Relaxed structures from a DFT study of a regular O atom near the interface of amorphous Al2O3 on amorphous InGaZnO4

They can include metastable forms and reference structures, such as a clean host or a free molecule. Learned potentials proposed many of the starting structures, and made any amorphous part.

A reaction's end (Al52Ga20HIn20O158Zn20, charge +1), relaxed in r2SCAN:
271
Lattice="11 0 0 0 11 0 0 0 25.6374" pbc="T T T"
O 7.572 9.478 0.224
O 0.28 9.911 0.233
Ga 8.294 3.748 0.31
In 2.569 3.948 0.493
O 5.69 7.178 0.641
Zn 6.956 0.254 0.696
Zn 3.55 0.542 0.685
Ga 5.688 5.296 1.071
O 8.954 5.33 1.085
In 3.568 7.508 1.091
O 1.384 7.715 1.141
In 9.41 9.087 1.052
O 5.847 3.231 1.171
In 10.938 6.139 1.172
O 3.834 5.379 1.326
O 3.085 2.206 1.647
O 9.083 2.665 1.607
Zn 10.989 2.894 1.641
O 3.334 9.817 1.603
O 0.403 0.967 1.736
Zn 1.456 9.644 1.843
O 0.92 4.48 2.187
O 5.817 0.293 2.359
O 8.774 10.611 2.447
O 9.633 7.544 2.54
Ga 5.778 2.126 2.573
O 6.383 5.566 2.86
Zn 8.432 5.819 2.94
Ga 10.349 0.308 3.075
O 4.277 7.703 3.098
Ga 2.829 2.034 3.441
Zn 8.841 2.89 3.503
O 0.383 9.736 3.497
In 4.251 9.889 3.499
O 1.038 6.727 3.733
O 7.143 2.111 3.825
O 4.58 2.698 3.893
Zn 4.961 4.71 3.954
Ga 1.323 4.884 3.981
Ga 10.717 7.991 3.98
In 7.351 10.932 4.119
O 2.894 0.377 4.179
O 9.345 4.566 4.25
Zn 2.858 7.134 4.295
In 6.016 7.334 4.284
O 1.614 3.019 4.357
O 10.089 1.475 4.474
O 6.003 9.399 4.475
O 3.19 5.2 4.582
O 7.91 6.912 4.997
Zn 1.577 10.206 5.04
O 2.939 8.854 5.142
Ga 5.718 2.45 5.491
O 6.153 4.265 5.519
O 8.74 10.063 5.456
Zn 0.121 2.951 5.651
O 10.633 8.146 5.785
O 6.582 0.917 5.945
O 0.837 4.914 5.92
In 8.266 5.007 5.948
O 5.039 6.856 6.122
In 2.784 4.079 6.405
In 9.742 0.548 6.453
O 4.149 2.371 6.6
In 8.631 8.249 6.576
Zn 0.264 6.548 6.735
O 0.79 10.762 6.734
In 3.868 8.323 6.944
O 9.731 2.624 7.022
Zn 2.744 0.951 7.088
O 1.5 2.521 7.161
Zn 5.645 5.406 7.329
O 4.125 10.431 7.323
O 9.374 6.324 7.384
O 1.723 7.7 7.613
In 6.33 10.851 7.673
O 7.417 4.426 7.772
O 7.026 8.848 7.807
Ga 0.786 9.305 7.889
O 8.425 0.424 8.127
O 4 4.548 8.064
In 8.077 2.555 8.485
Ga 4.407 2.727 8.547
O 6.069 1.89 8.649
O 10.101 9.072 8.66
In 0.234 3.043 8.765
Zn 8.502 5.529 9.006
O 3.3 1.203 9.141
O 4.18 8.356 9.059
O 5.94 6.141 9.218
Ga 3.851 10.255 9.233
O 1.929 9.787 9.345
O 9.422 3.817 9.611
Zn 2.236 7.633 9.568
O 10.892 1.175 9.652
In 6.3 8.169 9.651
O 5.663 10.429 9.842
O 1.697 3.893 9.956
In 9.332 10.89 9.963
Zn 1.599 0.52 10.132
Ga 4.667 5.296 10.225
O 8.312 7.064 10.23
Ga 9.974 7.906 10.159
O 4.547 3.425 10.37
O 0.485 6.941 10.377
Zn 6.094 1.317 10.565
O 8.053 1.479 10.59
O 3.197 6.42 10.73
Ga 2.874 2.972 11.127
O 9.739 9.366 11.339
In 1.24 5.343 11.542
In 9.24 2.825 11.62
O 2.168 1.39 11.715
O 3.412 9.383 11.828
O 5.438 5.928 11.94
Zn 7.513 6.243 11.928
Ga 4.239 7.542 11.916
O 5.921 8.495 11.921
O 10.956 3.723 12.172
O 5.239 1.288 12.273
O 8.127 4.485 12.352
Zn 5.047 10.367 12.351
O 2.802 4.191 12.479
O 10.131 1.129 12.837
Ga 0.969 1.282 13.094
Ga 9.807 8.887 13.131
O 8.312 7.685 13.228
Zn 4.251 5.007 13.285
Ga 2.316 9.132 13.316
O 0.587 8.266 13.401
O 3.311 7.318 13.472
Ga 5.925 2.093 13.733
O 0.708 5.588 13.66
Ga 6.7 8.433 13.729
O 7.769 2.227 13.898
Al 0.078 3.995 13.916
O 1.546 10.754 13.935
Al 7.89 4.046 14.024
O 6.296 10.208 14.019
O 5.842 3.948 14.057
O 1.047 2.602 14.346
Al 0.742 6.984 14.638
O 9.472 9.848 14.648
In 9.303 0.985 14.807
O 9.539 3.946 14.837
O 7.492 5.527 15.026
O 3.143 9.208 15.086
O 5.741 7.635 15.161
O 4.137 5.654 15.298
Al 3.744 7.489 15.291
O 5.301 1.429 15.376
Al 5.803 5.183 15.45
O 10.284 7.203 15.589
Al 6.188 10.904 15.639
Al 1.979 10.413 15.669
O 2.047 6.777 15.761
O 3.074 3.384 15.881
Al 8.757 6.396 15.934
Al 1.395 2.508 16.117
Al 2.486 5.044 16.118
Al 9.846 8.907 16.14
O 7.822 0.249 16.232
O 2.252 0.984 16.329
O 10.527 1.871 16.391
O 0.711 4.259 16.368
O 8.197 8.06 16.392
O 0.494 9.632 16.371
Al 4.536 2.647 16.468
Al 9.845 3.563 16.676
O 5.745 3.972 16.783
O 5.537 9.732 16.768
Al 6.492 8.173 16.857
O 8.09 2.755 17.21
O 8.851 5.135 17.195
O 4.026 7.635 17.321
O 6.403 6.318 17.483
Al 7.279 4.232 17.652
H 5.464 6.256 17.743
O 2.743 10.126 17.694
Al 7.9 1.106 17.778
O 2.613 5.213 17.887
Al 4.224 9.301 17.86
O 4.268 1.859 17.982
O 1.519 2.523 18.112
Al 0.998 9.56 18.082
Al 2.605 1.006 18.194
Al 2.749 6.883 18.349
O 10.267 3.471 18.515
Al 1.136 4.311 18.505
O 10.164 9.054 18.498
O 1.376 7.928 18.566
O 6.482 0.507 18.654
O 9.335 0.778 18.749
Al 10.883 1.781 18.732
O 6.757 8.479 18.669
O 0.868 0.17 18.85
O 0.082 5.732 18.809
Al 9.452 5.014 19.236
Al 7.234 6.824 19.239
O 7.465 4.7 19.345
Al 10.702 7.403 19.266
O 8.948 6.811 19.387
Al 5.104 1.46 19.517
O 4.569 9.319 19.639
Al 9.49 10.262 19.647
Al 6.392 9.94 19.789
O 3.312 0.833 19.941
O 3.466 6.746 19.965
O 1.827 4.261 20.303
O 5.941 6.359 20.35
O 0.431 1.879 20.496
O 5.984 2.765 20.46
O 8.004 10.144 20.505
Al 0.991 0.162 20.742
Al 6.145 4.586 20.8
Al 4.848 7.741 20.774
O 2.057 9.705 20.844
O 5.576 0.308 20.896
O 9.785 4.681 20.955
Al 2.936 5.448 21.036
O 0.124 7.431 20.987
Al 3.749 10.403 20.991
O 10.455 10.323 21.078
O 6.239 8.729 21.441
Al 1.298 3.014 21.455
O 4.366 4.541 21.61
Al 6.601 1.631 21.834
Al 0.076 5.755 21.83
Al 1.661 8.144 21.78
O 3.636 8.286 22.018
Al 7.598 9.6 22.142
O 1.855 6.274 22.166
O 8.263 2.326 22.254
O 7.186 4.844 22.298
Al 8.867 4.182 22.397
O 1.012 0.412 22.55
O 2.682 2.445 22.485
O 0.468 3.986 22.645
O 3.87 10.927 22.782
Al 4.133 3.354 22.913
Al 10.609 10.213 22.879
O 6.987 0.083 23.013
O 9.063 9.063 22.998
O 5.605 2.385 23.128
O 9.791 5.928 23.094
Al 2.47 0.853 23.315
O 0.756 8.816 23.277
O 5.022 6.431 23.558
Al 4.147 7.903 23.646
Al 6.575 5.754 23.705
Al 9.282 7.448 23.773
Al 5.351 10.824 23.764
Al 8.713 1.718 23.877
O 10.003 0.524 24.186
O 9.318 3.537 24.198
O 7.578 7.156 24.195
Al 0.102 3.942 24.334
O 5.367 9.114 24.251
O 4.053 3.472 24.68
O 2.83 8.039 24.775
O 2.151 0.546 24.977
Al 5.713 2.646 25.02
Al 1.044 8.381 25.02
O 6.686 4.599 25.086
O 5.203 0.81 25.245
O 7.506 1.953 25.181
O 0.993 5.158 25.22
O 10.261 7.657 25.241
Al 6.564 8.217 25.206
O 0.583 2.582 25.346
Al 0.442 0.746 25.503

A reaction's end (Al52Ga20HIn20O158Zn20, charge +1), relaxed in r2SCAN:
271
Lattice="11 0 0 0 11 0 0 0 25.6374" pbc="T T T"
O 7.569 9.472 0.234
O 0.28 9.911 0.227
Ga 8.288 3.745 0.305
In 2.564 3.952 0.487
O 5.685 7.167 0.621
Zn 6.955 0.248 0.708
Zn 3.55 0.551 0.7
Ga 5.684 5.292 1.07
O 8.955 5.33 1.068
In 3.575 7.516 1.079
O 1.393 7.717 1.133
In 9.412 9.092 1.051
O 5.851 3.236 1.174
In 10.94 6.144 1.174
O 3.83 5.383 1.323
O 3.077 2.219 1.649
O 9.079 2.67 1.609
Zn 10.983 2.897 1.636
O 3.335 9.819 1.602
O 0.398 0.971 1.733
Zn 1.457 9.649 1.835
O 0.915 4.48 2.186
O 5.812 0.3 2.367
O 8.768 10.617 2.447
O 9.625 7.546 2.537
Ga 5.787 2.134 2.578
O 6.39 5.579 2.856
Zn 8.43 5.819 2.919
Ga 10.342 0.319 3.072
O 4.297 7.716 3.087
Ga 2.832 2.052 3.445
Zn 8.845 2.906 3.505
O 0.376 9.744 3.483
In 4.256 9.902 3.495
O 1.036 6.742 3.704
O 7.152 2.117 3.823
O 4.585 2.714 3.888
Zn 4.972 4.726 3.955
Ga 1.329 4.901 3.968
Ga 10.712 7.999 3.972
In 7.351 10.943 4.128
O 2.894 0.39 4.172
O 9.338 4.589 4.244
Zn 2.857 7.152 4.259
In 6.025 7.349 4.293
O 1.63 3.04 4.377
O 10.101 1.496 4.465
O 6 9.415 4.489
O 3.197 5.226 4.561
O 7.915 6.948 5.02
Zn 1.571 10.216 5.02
O 2.933 8.863 5.12
Ga 5.709 2.467 5.494
O 6.157 4.277 5.521
O 8.753 10.091 5.463
Zn 0.113 3 5.658
O 10.65 8.173 5.774
O 6.577 0.936 5.941
O 0.839 4.951 5.897
In 8.264 5.038 5.945
O 5.055 6.873 6.135
In 9.752 0.588 6.445
In 2.783 4.102 6.379
O 4.13 2.383 6.582
In 8.653 8.285 6.595
Zn 0.281 6.579 6.727
O 0.812 10.797 6.721
In 3.866 8.343 6.92
O 9.715 2.664 7.009
Zn 2.715 0.988 7.063
O 1.481 2.576 7.175
O 4.118 10.459 7.287
Zn 5.638 5.428 7.358
O 9.398 6.349 7.381
O 1.738 7.726 7.614
In 6.319 10.895 7.678
O 7.418 4.477 7.777
O 7.037 8.899 7.827
Ga 0.806 9.336 7.875
O 3.982 4.568 8.037
O 8.421 0.462 8.112
In 8.077 2.595 8.47
Ga 4.384 2.768 8.534
O 6.062 1.945 8.625
O 10.106 9.082 8.603
In 0.253 3.087 8.801
Zn 8.532 5.553 8.999
O 4.178 8.394 9.033
O 3.282 1.244 9.114
Ga 3.832 10.299 9.178
O 5.931 6.153 9.262
O 1.931 9.823 9.342
O 10.901 1.196 9.621
O 9.424 3.836 9.618
Zn 2.269 7.648 9.574
In 6.277 8.19 9.631
O 5.603 10.514 9.851
In 9.336 10.924 9.928
O 1.74 3.892 10.007
Zn 1.607 0.568 10.128
Ga 10.009 7.916 10.106
O 8.34 7.092 10.207
Ga 4.699 5.319 10.322
O 4.568 3.453 10.372
O 0.515 6.945 10.374
Zn 6.072 1.406 10.557
O 8.037 1.494 10.579
O 3.23 6.457 10.769
Ga 2.926 2.986 11.2
O 9.856 9.412 11.264
In 9.203 2.83 11.642
In 1.266 5.337 11.561
O 2.196 1.388 11.738
O 5.9 8.588 11.82
Zn 7.563 6.262 11.907
O 3.369 9.358 11.878
O 5.479 5.973 12.016
Ga 4.258 7.554 11.982
O 10.967 3.669 12.145
Zn 4.907 10.486 12.237
O 5.161 1.396 12.256
O 8.099 4.497 12.37
O 2.888 4.247 12.52
O 10.127 1.122 12.826
Ga 9.889 8.941 13.043
Ga 0.965 1.264 13.095
O 8.355 7.8 13.068
Zn 4.346 5.009 13.422
O 0.58 8.222 13.443
Ga 2.289 9.098 13.361
O 3.322 7.299 13.527
Ga 6.849 8.735 13.465
O 0.607 5.552 13.62
Ga 5.894 2.087 13.765
O 7.739 2.215 13.833
Al 0.028 3.942 13.895
O 6.258 10.379 13.925
Al 7.821 4.064 14.046
O 1.504 10.727 13.958
O 5.863 3.927 14.233
O 1.06 2.594 14.338
O 9.466 9.874 14.549
Al 0.612 6.898 14.651
In 9.271 1.02 14.788
O 9.492 3.841 14.822
H 6.5 6.965 14.753
O 6.003 7.797 14.94
O 7.462 5.61 15.004
O 3.077 9.173 15.129
O 5.279 1.408 15.408
O 4.239 5.733 15.4
Al 3.565 7.449 15.361
O 10.171 7.145 15.604
Al 6.168 10.89 15.624
O 1.959 6.67 15.723
Al 1.929 10.396 15.709
Al 5.847 5.196 15.813
O 3.096 3.379 15.886
Al 9.833 8.909 16.009
Al 1.388 2.474 16.116
O 7.811 0.192 16.202
Al 2.445 4.992 16.163
Al 8.6 6.436 16.17
O 2.26 0.967 16.333
O 10.544 1.822 16.376
O 0.697 4.213 16.36
O 8.241 8.215 16.447
O 0.438 9.61 16.404
Al 4.52 2.597 16.518
Al 9.864 3.51 16.668
O 5.511 9.67 16.708
Al 6.547 8.19 16.914
O 5.75 3.867 16.963
O 8.115 2.631 17.203
O 8.862 5.003 17.197
O 6.627 6.351 17.242
O 3.951 7.636 17.266
Al 7.328 4.064 17.734
O 2.707 10.094 17.7
Al 7.897 0.996 17.779
Al 4.201 9.277 17.844
O 2.588 5.181 17.912
O 4.234 1.784 18.015
O 1.514 2.493 18.123
Al 0.96 9.508 18.133
Al 2.576 0.956 18.227
Al 2.774 6.845 18.376
O 10.262 3.417 18.533
O 6.459 0.432 18.646
Al 1.133 4.264 18.559
O 1.372 7.861 18.553
O 10.21 9.027 18.648
O 6.715 8.433 18.693
O 9.33 0.72 18.762
Al 10.873 1.738 18.756
O 0.079 5.677 18.849
O 0.865 0.15 18.866
Al 7.17 6.708 19.091
Al 9.45 4.97 19.247
O 8.91 6.751 19.276
Al 10.68 7.358 19.276
O 7.468 4.639 19.366
Al 5.078 1.395 19.545
O 4.549 9.281 19.628
Al 9.483 10.232 19.708
Al 6.373 9.888 19.817
O 3.284 0.764 19.986
O 3.465 6.718 19.991
O 1.839 4.225 20.328
O 5.937 6.309 20.304
O 0.428 1.861 20.516
O 5.965 2.724 20.46
O 7.984 10.113 20.527
Al 0.987 0.146 20.766
Al 6.127 4.556 20.798
Al 4.867 7.695 20.764
O 1.997 9.651 20.832
O 5.577 0.266 20.912
O 9.764 4.663 20.974
O 0.076 7.388 21.006
Al 3.71 10.3 21.025
Al 2.934 5.424 21.058
O 10.428 10.359 21.136
Al 1.301 2.985 21.481
O 6.228 8.695 21.455
O 4.364 4.516 21.623
Al 6.594 1.598 21.834
Al 0.061 5.724 21.847
Al 1.616 8.115 21.779
O 3.644 8.327 21.991
O 1.849 6.268 22.169
Al 7.586 9.57 22.163
O 8.249 2.309 22.255
O 7.163 4.823 22.3
Al 8.838 4.157 22.405
O 2.683 2.427 22.505
O 1.029 0.388 22.574
O 0.477 3.979 22.653
O 3.864 10.901 22.8
Al 4.136 3.33 22.921
Al 10.601 10.209 22.911
O 6.994 0.068 23.029
O 9.055 9.047 23.022
O 5.598 2.349 23.134
O 9.789 5.901 23.124
Al 2.48 0.839 23.334
O 0.74 8.794 23.282
O 5.014 6.449 23.508
Al 4.15 7.927 23.624
Al 6.557 5.753 23.695
Al 9.28 7.43 23.785
Al 5.352 10.829 23.773
Al 8.698 1.699 23.878
O 9.998 0.521 24.198
O 9.307 3.519 24.195
O 7.571 7.145 24.193
Al 0.086 3.95 24.337
O 5.374 9.116 24.254
O 4.059 3.471 24.684
O 2.835 8.046 24.761
O 2.152 0.552 24.996
Al 5.713 2.64 25.027
Al 1.046 8.375 25.02
O 6.674 4.596 25.077
O 7.501 1.947 25.189
O 0.989 5.161 25.22
Al 6.567 8.215 25.204
O 5.202 0.807 25.26
O 0.577 2.588 25.345
O 10.259 7.652 25.253
Al 0.441 0.751 25.506

A reaction's end (Al52Ga20HIn20O158Zn20, charge +1), relaxed in HSE06:
271
Lattice="11 0 0 0 11 0 0 0 25.6374" pbc="T T T"
O 7.572 9.461 0.221
O 0.258 9.9 0.217
Ga 8.294 3.745 0.295
In 2.578 3.951 0.481
O 5.676 7.184 0.609
Zn 6.92 0.229 0.666
Zn 3.536 0.551 0.669
In 9.402 9.071 1.043
Ga 5.678 5.306 1.055
O 8.966 5.323 1.061
In 10.942 6.127 1.144
In 3.564 7.515 1.066
O 1.383 7.705 1.114
O 5.839 3.228 1.163
O 3.828 5.392 1.287
O 3.056 2.215 1.636
O 9.077 2.68 1.607
Zn 10.988 2.884 1.611
O 3.327 9.819 1.589
O 0.382 0.951 1.715
Zn 1.449 9.645 1.814
O 0.906 4.479 2.184
O 5.812 0.295 2.334
O 9.647 7.531 2.514
O 8.785 10.571 2.466
Ga 5.797 2.119 2.561
O 6.369 5.582 2.841
Zn 8.427 5.802 2.909
Ga 10.352 0.293 3.068
O 4.277 7.71 3.069
Ga 2.838 2.03 3.433
Zn 8.844 2.869 3.508
O 0.394 9.727 3.482
In 4.248 9.889 3.471
O 1.057 6.723 3.719
O 7.147 2.078 3.819
O 4.593 2.681 3.876
Ga 10.734 7.979 3.945
Zn 4.978 4.692 3.954
Ga 1.344 4.881 3.965
In 7.355 10.921 4.115
O 2.896 0.366 4.152
O 9.295 4.564 4.247
Zn 2.873 7.128 4.276
In 5.999 7.344 4.269
O 1.634 3.019 4.355
O 6.001 9.402 4.42
O 10.104 1.46 4.468
O 3.204 5.192 4.571
O 7.875 6.922 4.994
Zn 1.585 10.19 5.03
O 2.954 8.847 5.131
Ga 5.715 2.433 5.486
O 6.156 4.245 5.513
O 8.722 10.077 5.478
Zn 0.136 2.956 5.656
O 10.607 8.132 5.741
O 6.579 0.906 5.943
O 0.852 4.919 5.898
In 8.235 5.031 5.93
O 5.044 6.872 6.114
In 2.788 4.066 6.383
In 9.752 0.541 6.452
In 8.622 8.243 6.54
O 4.156 2.364 6.591
Zn 0.264 6.56 6.707
O 0.791 10.749 6.726
In 3.866 8.33 6.929
O 9.756 2.595 7.032
Zn 2.765 0.964 7.091
O 1.51 2.532 7.167
Zn 5.633 5.413 7.338
O 4.147 10.429 7.3
O 9.37 6.336 7.354
O 1.718 7.723 7.612
In 6.364 10.852 7.671
O 7.432 4.434 7.757
O 7.062 8.855 7.816
Ga 0.808 9.331 7.921
O 3.994 4.533 8.021
O 8.444 0.438 8.135
In 8.091 2.563 8.472
Ga 4.424 2.74 8.545
O 6.09 1.909 8.659
O 10.137 9.097 8.7
In 0.246 3.017 8.773
Zn 8.537 5.531 8.983
O 4.197 8.365 9.029
O 3.326 1.206 9.132
O 5.934 6.144 9.233
Ga 3.88 10.264 9.191
O 1.972 9.801 9.352
O 9.432 3.799 9.601
Zn 2.254 7.631 9.562
In 6.298 8.167 9.633
O 10.934 1.156 9.659
O 5.683 10.426 9.807
O 1.671 3.904 9.969
In 9.364 10.898 9.959
Zn 1.647 0.527 10.162
O 8.335 7.054 10.23
Ga 9.983 7.919 10.178
Ga 4.693 5.315 10.284
O 4.526 3.455 10.361
O 0.497 6.955 10.4
Zn 6.137 1.287 10.565
O 8.094 1.471 10.601
O 3.226 6.452 10.742
Ga 2.864 3.01 11.133
O 9.734 9.376 11.355
In 9.245 2.835 11.628
In 1.226 5.355 11.55
O 2.177 1.428 11.741
Zn 7.535 6.243 11.937
Ga 4.243 7.565 11.942
O 5.917 8.508 11.92
O 3.409 9.388 11.887
O 5.452 5.943 11.97
O 10.945 3.745 12.18
O 5.285 1.29 12.277
O 8.126 4.473 12.371
Zn 5.03 10.382 12.399
O 2.805 4.24 12.467
O 10.147 1.17 12.881
Ga 0.986 1.299 13.129
Ga 9.801 8.888 13.143
O 8.302 7.698 13.234
Zn 4.239 5.046 13.319
O 0.583 8.271 13.431
Ga 2.306 9.13 13.355
O 3.329 7.306 13.499
O 0.693 5.598 13.664
Ga 6.69 8.438 13.733
Ga 5.932 2.099 13.752
O 7.769 2.235 13.939
Al 0.072 4.004 13.921
Al 7.895 4.048 14.044
O 6.288 10.208 14.04
O 1.55 10.764 13.963
O 5.834 3.948 14.076
O 1.066 2.636 14.362
Al 0.738 6.979 14.656
O 9.469 9.854 14.655
In 9.299 0.988 14.823
O 9.545 3.969 14.856
O 7.487 5.521 15.047
O 3.121 9.196 15.111
O 5.74 7.65 15.169
O 4.147 5.653 15.336
Al 3.745 7.484 15.312
O 5.294 1.425 15.384
Al 5.805 5.158 15.479
O 10.274 7.199 15.597
Al 1.97 10.41 15.7
Al 6.185 10.905 15.655
O 2.047 6.76 15.77
O 3.076 3.383 15.908
Al 8.75 6.39 15.954
Al 1.39 2.514 16.136
Al 2.493 5.041 16.146
Al 9.84 8.901 16.133
O 7.817 0.254 16.24
O 2.242 0.986 16.345
O 10.523 1.878 16.382
O 0.716 4.26 16.41
O 8.197 8.057 16.404
O 0.48 9.628 16.388
Al 4.531 2.633 16.486
Al 9.846 3.561 16.69
O 5.75 3.947 16.804
O 5.533 9.732 16.78
Al 6.485 8.169 16.859
O 8.098 2.75 17.226
O 8.847 5.129 17.212
O 4.019 7.634 17.33
O 6.392 6.31 17.478
Al 7.282 4.22 17.666
H 5.455 6.263 17.736
O 2.73 10.12 17.694
Al 7.9 1.103 17.788
O 2.611 5.216 17.91
Al 4.216 9.3 17.863
O 4.26 1.841 17.994
O 1.513 2.518 18.127
Al 0.985 9.552 18.097
Al 2.595 0.998 18.207
Al 2.745 6.884 18.361
O 10.265 3.468 18.526
Al 1.123 4.311 18.501
O 10.166 9.049 18.521
O 1.369 7.922 18.576
O 6.482 0.504 18.661
O 9.339 0.775 18.749
Al 10.883 1.781 18.747
O 6.739 8.462 18.672
O 0.073 5.729 18.819
O 0.863 0.166 18.858
Al 9.447 5.015 19.24
Al 7.226 6.809 19.238
Al 10.693 7.399 19.274
O 7.454 4.701 19.352
O 8.939 6.805 19.386
Al 5.098 1.443 19.525
O 4.562 9.318 19.637
Al 9.491 10.263 19.65
Al 6.386 9.931 19.791
O 3.309 0.814 19.947
O 3.468 6.745 19.973
O 1.821 4.264 20.307
O 5.937 6.353 20.355
O 0.432 1.874 20.504
O 5.972 2.762 20.461
O 8.002 10.137 20.494
Al 0.983 0.157 20.748
Al 6.135 4.582 20.805
Al 4.85 7.739 20.771
O 2.038 9.696 20.84
O 5.577 0.303 20.901
O 9.776 4.678 20.957
Al 2.932 5.448 21.036
O 0.111 7.422 20.992
Al 3.734 10.378 20.994
O 10.444 10.329 21.083
O 6.238 8.733 21.428
Al 1.297 3.015 21.452
O 4.357 4.534 21.614
Al 6.598 1.633 21.826
Al 0.072 5.747 21.825
Al 1.646 8.139 21.775
O 3.637 8.309 22.004
Al 7.596 9.603 22.131
O 8.252 2.331 22.246
O 1.851 6.279 22.159
O 7.175 4.84 22.301
Al 8.858 4.187 22.397
O 1.005 0.402 22.55
O 2.671 2.441 22.486
O 0.468 3.99 22.637
O 3.859 10.929 22.774
Al 4.129 3.339 22.906
Al 10.599 10.208 22.877
O 6.995 0.088 23.004
O 9.054 9.058 22.989
O 5.595 2.367 23.123
O 9.786 5.923 23.087
Al 2.458 0.847 23.309
O 0.743 8.809 23.27
O 5.027 6.46 23.532
Al 4.148 7.926 23.632
Al 6.566 5.759 23.7
Al 5.35 10.843 23.736
Al 9.28 7.444 23.76
Al 8.699 1.715 23.862
O 9.986 0.519 24.17
O 9.312 3.533 24.185
O 7.577 7.154 24.181
O 5.372 9.132 24.231
Al 0.097 3.925 24.322
O 4.053 3.468 24.669
O 2.83 8.05 24.76
O 2.134 0.537 24.967
Al 5.71 2.645 25.015
Al 1.036 8.378 25.007
O 6.676 4.608 25.085
O 5.197 0.81 25.229
O 7.5 1.959 25.17
O 0.995 5.123 25.218
O 10.258 7.649 25.228
Al 6.559 8.218 25.18
O 0.56 2.561 25.325
Al 0.424 0.734 25.485
